Relaxed structures: MgSc2C2

Biaxial strain was applied to MgSc2C2 in the (0001) plane. Positive strain is tensile. Indices refer to the conventional cell of the ordered crystal (P-6m2). The atoms and the rest of the lattice relaxed, so that the only stress is the imposed one.

MgSc2C2 (P-6m2), relaxed in PBE (GPAW):
{"group": "P-6m2", "cell": {"a": 3.646, "c": 6.838}, "sites": [["C", "1d", "1/3", "2/3", 0.5], ["C", "1e", "2/3", "1/3", 0], ["Mg", "1f", "2/3", "1/3", 0.5], ["Sc", "2h", "1/3", "2/3", 0.1826]]}

MgSc2C2 (P-6m2), -1% biaxial strain in the (0001) plane, relaxed in PBE (GPAW):
{"group": "P-6m2", "cell": {"a": 3.609, "c": 6.856}, "sites": [["C", "1d", "1/3", "2/3", 0.5], ["C", "1e", "2/3", "1/3", 0], ["Mg", "1f", "2/3", "1/3", 0.5], ["Sc", "2h", "1/3", "2/3", 0.1823]]}

MgSc2C2 (P-6m2), -0.5% biaxial strain in the (0001) plane, relaxed in PBE (GPAW):
{"group": "P-6m2", "cell": {"a": 3.628, "c": 6.846}, "sites": [["C", "1d", "1/3", "2/3", 0.5], ["C", "1e", "2/3", "1/3", 0], ["Mg", "1f", "2/3", "1/3", 0.5], ["Sc", "2h", "1/3", "2/3", 0.1824]]}

MgSc2C2 (P-6m2), +0.5% biaxial strain in the (0001) plane, relaxed in PBE (GPAW):
{"group": "P-6m2", "cell": {"a": 3.664, "c": 6.829}, "sites": [["C", "1d", "1/3", "2/3", 0.5], ["C", "1e", "2/3", "1/3", 0], ["Mg", "1f", "2/3", "1/3", 0.5], ["Sc", "2h", "1/3", "2/3", 0.1827]]}

MgSc2C2 (P-6m2), +1% biaxial strain in the (0001) plane, relaxed in PBE (GPAW):
{"group": "P-6m2", "cell": {"a": 3.682, "c": 6.821}, "sites": [["C", "1d", "1/3", "2/3", 0.5], ["C", "1e", "2/3", "1/3", 0], ["Mg", "1f", "2/3", "1/3", 0.5], ["Sc", "2h", "1/3", "2/3", 0.1829]]}

MgSc2C2 (P-6m2), +1% biaxial strain in the (0001) plane, other dimensions held, relaxed in PBE (GPAW):
{"group": "P-6m2", "cell": {"a": 3.682, "c": 6.838}, "sites": [["C", "1d", "1/3", "2/3", 0.5], ["C", "1e", "2/3", "1/3", 0], ["Mg", "1f", "2/3", "1/3", 0.5], ["Sc", "2h", "1/3", "2/3", 0.1829]]}
